Relaxed structures: Fm-3m ThP(100) on I41/a BaWO4(001)

2 cells of ThP(100) on 1 of BaWO4(001), with [010] along [100]; the film is strained by −4.2% and −4.2% in the plane and +0.8% along its normal. The learned potential PET-MAD placed the film on the substrate, for up to three pairs of terminations. DFT then relaxed up to 6 Å on each side of the interface, with the rest of the substrate held and the rest of the film rigid, and the same atoms of each slab alone.

The interface (6 Ba, 24 O, 8 P, 8 Th and 6 W atoms), relaxed in r2SCAN+rVV10:
52
Lattice="5.609 0 0 0 5.609 0 0 0 43.2" pbc="T T F"
O 4.385 2.014 7.158
O 1.208 3.602 7.157
Ba 2.805 5.607 8.078
W 5.605 2.802 8.163
O 0.81 1.493 9.097
O 4.795 4.106 9.108
O 3.533 1.507 10.233
O 2.076 4.098 10.232
Ba 0.001 0 11.22
W 2.805 2.803 11.222
O 1.509 2.088 12.219
O 4.1 3.521 12.219
O 4.1 0.717 13.359
O 1.509 4.892 13.359
W 2.804 0 14.359
Ba 0 2.804 14.359
O 2.088 1.295 15.359
O 3.521 4.314 15.359
O 4.892 1.295 16.499
O 0.717 4.314 16.499
W 0 0 17.499
Ba 2.804 2.804 17.499
O 1.295 0.717 18.499
O 4.314 4.892 18.499
O 4.314 2.088 19.639
O 1.295 3.521 19.639
W 5.608 2.807 20.63
Ba 2.802 0.001 20.677
O 0.723 1.504 21.607
O 4.893 4.118 21.602
O 3.6 1.609 22.876
O 2.019 4.021 22.913
Ba 5.603 0.008 23.724
W 2.815 2.803 23.94
O 1.516 1.802 24.735
O 4.15 3.758 24.731
P 4.276 1.296 26.936
P 1.411 4.248 26.929
Th 1.474 1.437 27.119
Th 4.213 4.106 27.119
Th 4.243 1.371 30.014
Th 1.445 4.171 30.013
P 1.435 1.362 30.058
P 4.252 4.181 30.058
Th 1.441 1.369 32.999
P 4.245 1.369 33.01
P 1.441 4.173 33.01
Th 4.246 4.173 32.999
Th 4.247 1.362 35.823
Th 1.442 4.167 35.823
P 1.442 1.364 36.054
P 4.247 4.168 36.054

The strained slab of Fm-3m ThP(100) alone (8 P and 8 Th atoms), relaxed in r2SCAN+rVV10:
16
Lattice="5.609 0 0 0 5.609 0 0 0 22.4" pbc="T T F"
P 4.244 1.372 6.607
P 1.439 4.176 6.607
Th 1.439 1.372 6.862
Th 4.244 4.176 6.862
P 1.44 1.373 9.716
Th 4.244 1.373 9.685
Th 1.44 4.177 9.685
P 4.244 4.178 9.716
Th 1.44 1.374 12.66
P 4.244 1.374 12.671
P 1.439 4.178 12.671
Th 4.244 4.178 12.66
Th 4.245 1.367 15.484
Th 1.441 4.172 15.484
P 1.441 1.369 15.716
P 4.245 4.173 15.716
